Relaxed structures: amorphous As27Sb6Te50.9S16.1

A learned potential made each cell by melting and quenching, and set its density. DFT then relaxed only the atoms.

A cell of the glass (As21S13Sb5Te40), relaxed in r2SCAN-D3:
79
Lattice="13.5827 0 0 0 13.5827 0 0 0 13.5827" pbc="T T T"
Te 11.63 10.889 0.038
Te 5.514 3.854 0.206
Te 11.821 2.32 0.323
As 9.719 3.923 0.269
Te 9.461 12.502 0.631
As 6.252 9.076 0.874
Te 2.65 10.933 1.06
Te 10.75 6.238 1.223
As 1.58 2.563 1.722
As 3.947 8.757 1.875
Te 3.979 1.464 2.119
Te 12.848 10.698 2.589
Te 7.635 1.387 2.709
As 9.268 3.492 2.712
Te 7.678 5.605 2.658
S 9.281 9.022 2.684
As 7.292 10.074 2.911
S 0.338 1.181 3.009
Te 1.765 4.936 3.005
Te 4.577 5.297 3.301
As 2.746 12.353 3.315
S 4.85 11.754 3.776
As 12.848 7.2 3.868
S 6.259 8.583 4.34
Sb 10.659 10.239 4.366
Te 10.669 0.227 4.642
As 3.981 2.49 4.581
Te 12.595 4.679 4.8
Te 1.714 7.958 4.844
As 0.851 1.848 5.128
Sb 8.143 7.232 5.121
Te 1.115 10.685 5.101
Te 6.525 1.968 5.206
S 11.461 8.084 5.357
S 2.798 0.743 5.695
As 4.606 6.17 6
S 7.655 11.698 6
Te 10.162 4.532 6.22
Sb 5.221 12.247 6.211
Te 12.919 13.566 6.261
S 6.726 5.717 6.525
Sb 8.855 0.102 6.913
S 4.768 9.937 6.971
S 3.875 4.314 7.127
As 1.688 4.993 7.306
Te 8.457 9.184 7.785
Sb 2.528 10.011 7.903
S 0.702 3.094 8.006
Te 11.949 10.713 8.015
Te 13.209 7.455 8.314
Te 10.756 2.974 8.356
Te 6.197 1.266 8.671
As 1.247 13.339 8.846
S 3.182 12.219 8.978
Te 9.161 6.999 9.247
Te 10.297 12.619 9.163
Te 3.654 7.644 9.254
As 2.198 2.047 9.403
As 7.558 3.305 9.593
As 1.543 6.14 9.55
Te 5.424 4.786 10.057
As 12.627 9.215 10.148
Te 6.567 9.162 10.327
Te 11.575 4.637 10.661
Te 4.772 0.599 10.991
Te 0.048 12.485 11.051
As 12.321 2.208 11.287
Te 10.459 8.371 11.326
As 1.175 2.658 11.597
S 4.743 10.206 11.573
Te 8.477 1.795 11.654
Te 8.158 10.967 12.094
Te 6.687 5.86 12.241
Te 1.598 0.364 12.813
Te 0.606 7.986 12.926
As 6.314 1.431 12.952
Te 3.257 7.342 13.33
As 5.825 11.227 13.299
Te 13.114 5.473 13.494

A cell of the glass (As22S13Sb4Te41), relaxed in r2SCAN-D3:
80
Lattice="13.6375 0 0 0 13.6375 0 0 0 13.6375" pbc="T T T"
Te 11.64 1.015 0.002
Te 9.557 8.026 0.034
Te 13.104 3.307 0.333
Sb 7.717 12.047 0.589
Te 3.843 9.117 0.725
S 8.226 2.489 0.845
Te 1.235 12.555 1.004
S 1.331 6.203 1.093
Te 11.161 10.678 1.207
Sb 13.25 8.004 1.303
Te 5.218 13.186 1.307
As 4.742 6.159 1.422
Te 4.787 3.565 1.862
Te 11.113 4.581 1.857
Te 4.672 10.883 2.702
As 2.773 6.706 2.843
As 13.247 11.523 2.776
Te 6.588 7.438 2.963
Te 1.771 1.012 3.06
Te 8.245 5.257 3.094
Te 9.957 13.533 3.164
As 12.759 5.922 3.41
Te 9.96 9.397 3.457
As 0.548 3.691 3.623
Te 0.625 9.342 3.667
As 6.676 2.049 4.408
Te 2.799 4.599 4.527
As 9.694 11.547 4.924
Te 0.241 13.48 4.998
Te 9.149 1.577 5.184
Te 7.123 11.28 5.246
S 11.582 6.251 5.296
Te 4.151 8.129 5.282
As 12.975 3.083 5.713
As 8.497 5.098 5.714
As 6.249 4.077 5.813
As 7.968 7.545 5.951
Te 5.008 0.728 6.051
As 13.306 5.37 6.694
Te 1.873 8.541 6.78
Te 1.157 1.698 6.957
As 7.084 13.103 7.146
As 11.238 9.465 7.26
Te 5.83 7.438 7.429
S 2.785 12.422 7.659
As 10.531 3.436 7.974
As 4.406 10.833 7.955
Te 6.511 2.852 8.138
Te 9.504 7.656 8.064
Te 12.064 13.251 8.143
Te 2.384 4.578 8.31
S 12.131 4.927 8.578
Te 10.015 11.359 8.663
S 12.708 8.754 8.802
S 6.113 12.038 8.874
Te 8.441 4.535 9.231
Te 2.708 7.264 9.331
Sb 1.263 11.52 9.415
Te 11.201 1.616 9.774
S 4.382 1.107 10.102
Te 1.218 3.323 10.422
Te 3.622 10.172 10.396
Sb 11.18 8.869 10.824
S 6.845 7.846 10.89
As 5.796 5.844 11.075
S 1.29 13.347 11.055
As 3.672 2.922 11.256
As 3.465 13.411 11.707
Te 12.725 6.675 11.906
Te 8.479 13.408 11.879
Te 10.105 5.746 12.047
Te 12.413 11.126 11.98
Te 3.449 6.407 12.1
S 6.933 10.634 12.324
As 9.465 2.081 12.605
S 7.066 5.259 12.919
S 3.122 1.61 13.056
As 6.91 8.52 13.054
Te 1.245 9.869 13.159
As 6.36 3.117 13.36

A cell of the glass (As21S12Sb5Te40), relaxed in r2SCAN-D3:
78
Lattice="13.5328 0 0 0 13.5328 0 0 0 13.5328" pbc="T T T"
As 8.33 6.98 0.031
Sb 5.101 8.868 0.108
Te 12.215 11.232 0.135
Te 2.465 12.75 0.445
S 0.544 6.823 0.588
Te 10.827 8.798 0.906
Te 3.159 4.608 1.102
S 7.047 0.061 1.248
As 9.127 12.918 1.391
Te 10.381 1.875 1.586
Te 3.736 10.58 1.878
As 4.576 2.579 1.953
Te 6.858 5.769 2.033
Te 7.751 10.032 2.042
Te 12.849 7.587 2.528
Sb 13.203 1.391 2.575
Te 12.908 11.636 2.817
S 13.454 3.869 2.897
Te 3.646 6.34 3.188
Te 2.875 1.075 3.263
As 9.967 4.822 3.623
As 9.619 9.332 3.769
Te 6.728 13.496 3.827
As 10.54 11.623 4.107
Sb 6.037 10.766 4.173
As 8.079 6.32 4.31
Te 8.592 2.726 4.437
Te 1.196 6.662 4.676
S 12.836 1.192 4.987
Te 2.4 11.64 5.029
Sb 0.191 3.581 5.273
As 6.899 4.445 5.518
Te 3.478 2.242 5.818
Te 8.154 9.871 5.94
Te 11.103 4.782 6.02
Te 11.804 7.488 6.019
Te 12.008 10.828 6.132
As 2.945 9.269 6.387
Te 3.578 5.943 6.643
As 2.964 13.34 6.849
Te 6.735 0.088 6.878
As 9.305 13.394 6.889
As 7.951 5.125 7.703
S 1.085 9.181 7.721
S 4.481 9.906 7.802
As 10.052 11.236 7.887
As 0.749 13.391 8.027
Te 5.924 6.719 8.057
S 0.615 2.006 8.684
S 7.492 3.126 8.696
As 4.476 12.606 8.747
Te 10.618 8.067 8.852
Te 1.844 6.126 8.972
As 10.055 0.837 9.051
Te 4.437 1.748 9.245
S 11.36 12.63 9.394
Te 10.995 5.411 9.623
Sb 2.375 9.167 9.831
Te 7.1 9.188 10.152
Te 2.074 12.308 10.155
As 2.102 1.956 10.456
Te 7.797 0.424 10.727
As 8.361 3.074 10.807
Te 2.946 4.566 10.857
S 0.27 8.709 11.165
Te 9.601 8.856 11.463
Te 6.562 6.223 11.637
Te 5.564 10.899 11.699
As 11.515 6.061 12.139
Te 9.672 12.534 12.377
Te 13.363 0.378 12.537
Te 6.453 3.551 12.53
S 3.233 7.704 12.489
As 11.249 1.934 12.583
Te 12.977 3.903 12.614
Te 4.191 1.316 13.107
As 1.336 8.746 13.187
S 9.8 5.244 13.386

A cell of the glass (As21S13Sb5Te40), relaxed in r2SCAN-D3:
79
Lattice="13.5827 0 0 0 13.5827 0 0 0 13.5827" pbc="T T T"
Te 8.852 9.475 0.006
Te 4.52 7.817 0.432
Sb 7.55 6.573 0.748
Te 4.115 0.866 0.86
Te 9.998 2.671 0.896
Te 10.308 5.447 0.882
As 0.641 2.445 1.072
Te 11.224 9.112 1.447
Te 1.554 0.013 1.502
S 7.712 0.122 1.48
Te 6.314 4.024 1.512
As 6.58 11.77 1.899
As 4.048 4.934 2.545
Te 11.428 12.951 2.53
Sb 12.987 5.558 2.886
Te 4.739 8.998 2.942
S 7.707 7.487 3.031
Te 0.46 8.85 3.128
Te 12.659 2.697 3.177
S 3.334 2.911 3.275
Te 2.584 10.714 3.29
As 10.286 10.687 3.312
As 5 12.723 3.595
Sb 7.613 5.183 4.121
As 6.273 1.286 4.19
S 1.445 5.485 4.381
As 13.277 12.455 4.363
Te 11.125 6.541 4.78
S 9.239 2.728 4.905
Te 4.969 5.712 4.939
As 12.057 10.364 5.057
S 1.982 0.92 5.343
As 6.251 11.401 5.323
Te 8.076 13.306 5.309
As 1.478 7.481 5.4
Sb 3.302 3.089 5.735
As 11.637 0.062 5.847
S 5.419 1.853 6.204
S 10.834 11.693 6.603
As 9.601 3.533 6.843
Te 12.925 6.899 6.877
Te 7.935 5.646 7.026
S 1.297 11.681 7.013
Te 13.196 3.694 7.324
As 1.947 0.214 7.438
As 3.145 10.347 7.492
Te 4.948 12.236 7.452
Te 2.504 6.256 8.002
Te 12.932 0.879 8.12
Te 4.831 7.661 8.378
Te 8.025 1.735 8.63
Te 6.095 3.842 9.025
Te 7.558 10.221 9.026
Te 9.548 8.306 9.143
Te 12.89 10.464 9.424
S 2.896 10.583 9.758
Te 12.925 4.631 9.914
Te 9.201 12.291 9.87
Te 2.41 3.385 10.233
Te 9.97 4.931 10.326
Te 4.725 1.809 10.645
As 9.771 2.287 10.558
As 3.661 8.601 10.555
Te 7.082 5.332 11.082
Sb 10.721 9.997 11.18
Te 1.298 0.904 11.311
As 0.371 8.055 11.299
As 0.168 11.733 11.587
Te 5.902 9.158 11.884
S 6.338 12.781 11.975
S 11.865 7.868 12.076
Te 3.21 5.003 12.416
As 8.224 2.194 12.499
S 11.828 11.88 12.622
Te 12.555 1.873 12.668
Te 1.485 9.851 12.934
As 8.39 13.281 12.931
Te 0.708 5.982 13.012
As 4.913 12.099 13.571

A cell of the glass (As21S13Sb5Te40), relaxed in r2SCAN-D3:
79
Lattice="13.5827 0 0 0 13.5827 0 0 0 13.5827" pbc="T T T"
As 8.771 6.052 0.127
Te 3.651 8.105 0.325
As 10.215 11.446 0.373
Te 11.703 2.693 0.64
As 3.104 5.694 1.013
Sb 12.95 8.986 1.07
As 6.234 10.525 1.114
Te 1.465 10.887 1.403
S 9.638 7.823 1.52
Te 6.087 7.964 1.669
Te 3.977 0.061 1.834
Te 5.481 3.099 1.917
Te 0.963 0.492 2.063
Te 11.408 0.593 2.416
Te 1.011 3.273 2.441
Te 7.494 0.144 2.564
S 12.425 6.124 2.838
As 7.993 11.088 2.826
Te 9.54 4.13 2.94
As 10.252 6.652 3.317
Te 6.94 4.891 3.485
Te 11.688 11.069 3.472
As 0.739 11.341 3.899
Te 2.06 5.955 4.338
As 2.676 3.361 4.463
Te 3.883 13.259 4.575
Sb 4.57 10.459 4.727
S 1.313 9.326 4.807
S 7.065 10.582 4.815
As 12.594 3.44 5.022
As 13.089 5.905 5.009
Te 8.15 0.847 5.256
Te 10.997 9.179 5.513
Te 4.821 6.843 5.597
Te 7.552 7.163 6.245
Te 1.069 2.626 6.389
Te 5.803 3.227 6.407
As 0.327 9.665 6.896
As 6.351 13.284 6.896
Te 10.883 0.482 6.962
Te 10.83 3.344 7.017
Te 1.163 12.172 7.034
S 4.322 10.477 7.19
As 4.112 5.011 7.397
Te 10.848 6.72 7.449
Te 10.288 10.634 7.719
S 3.667 0.451 8.064
Te 1.571 7.61 8.104
Sb 6.455 9.951 8.273
As 5.662 1.548 8.421
As 7.717 5.554 8.361
S 7.336 12.269 8.65
As 12.817 7.284 9.2
As 12.028 0.543 9.329
Te 5.366 5.816 9.52
Te 12.28 9.846 9.536
As 0.573 12.741 9.484
As 2.278 1.094 9.73
Te 8.944 7.317 9.998
S 10.565 12.65 10.192
Te 8.917 2.88 10.331
Sb 10.859 4.956 10.481
Te 13.279 3.072 10.559
Te 5.146 9.569 10.825
Te 1.709 4.983 11.074
Te 2.842 11.005 11.072
Te 3.475 0 11.861
S 7.586 7.163 12.123
S 13.115 13.244 12.387
Sb 10.528 0.087 12.475
Te 7.954 10.712 12.65
Te 7.415 0.082 12.67
S 0.706 7.963 12.726
Te 7.671 3.037 12.785
S 10.839 5.68 12.836
S 11.653 10.109 12.88
As 0.348 1.591 13.039
Te 4.561 4.039 12.987
As 0.852 5.799 13.391

A cell of the glass (As22S13Sb4Te41), relaxed in r2SCAN-D3:
80
Lattice="13.6375 0 0 0 13.6375 0 0 0 13.6375" pbc="T T T"
As 7.117 1.686 0.164
S 12.183 6.249 0.378
S 5.048 8.231 0.494
Te 1.826 4.349 0.762
As 1.405 0.957 0.864
As 10.909 1.298 0.938
Te 1.146 8.781 0.902
S 0.223 12.673 1.151
As 5.735 10.222 1.305
Te 8.931 4.14 1.563
Te 4.984 1.908 1.746
As 0.052 2.798 1.906
Te 8.717 11.934 1.901
As 8.69 1.395 2.076
Te 9.262 7.935 2.118
Te 3.461 11.417 2.069
As 13.286 6.987 2.173
Te 11.712 9.107 2.567
Te 5.447 5.909 2.795
Te 5.073 13.294 3.32
S 3.578 7.332 3.43
S 6.211 9.507 3.409
Te 10.94 12.568 3.453
As 8.349 10.029 3.674
As 1.447 2.625 3.961
S 1.663 4.816 4.251
Te 10.779 4.845 4.327
Te 5.578 3.776 4.537
Sb 8.595 6.535 4.94
Te 0.068 12.972 5.365
S 7.118 1.239 5.499
Te 12.956 2.382 5.533
Sb 4.324 7.768 5.737
Te 13.455 10.09 5.733
Te 3.683 10.559 5.944
As 7.644 11.632 5.929
Te 12.555 6.361 5.955
Te 10.142 12.339 6.309
As 2.493 4.704 6.358
Te 10.098 8.384 6.386
Te 2.523 0.124 6.494
Sb 9.22 1.907 6.849
S 2.222 6.901 6.847
As 5.817 4.964 6.945
As 6.439 13.539 7.164
Te 8.361 4.811 7.445
Te 7.694 9.493 7.443
As 0.413 3.667 7.589
Te 0.187 10.716 8.393
Te 5.021 3.062 8.496
Te 4.659 10.392 8.549
S 7.926 0.773 8.629
Te 1.633 1.577 8.72
Te 12.858 6.763 8.861
Te 12.53 13.576 9.114
Te 11.046 2.602 9.493
As 11.564 9.682 9.474
Te 10.139 11.975 9.501
As 3.141 12.156 9.761
As 3.798 4.99 9.912
S 1.728 4.392 10.133
S 4.759 0.062 10.167
Te 10.68 5.994 10.211
Te 1.643 8.706 10.788
Te 8.912 2.671 11.329
Te 7.377 9.895 11.367
Te 6.941 6.028 11.679
Te 9.684 8.377 11.72
As 5.453 8.208 11.866
Te 12.726 9.385 11.892
Te 4.82 4.416 12.309
Te 3.387 11.277 12.286
Sb 13.396 12.727 12.31
As 4.554 0.065 12.426
S 0.701 1.401 12.391
As 0.171 5.43 12.641
As 2.105 7.074 12.813
Te 10.574 13.075 12.766
S 6.712 13.232 12.976
As 10.551 3.425 13.241
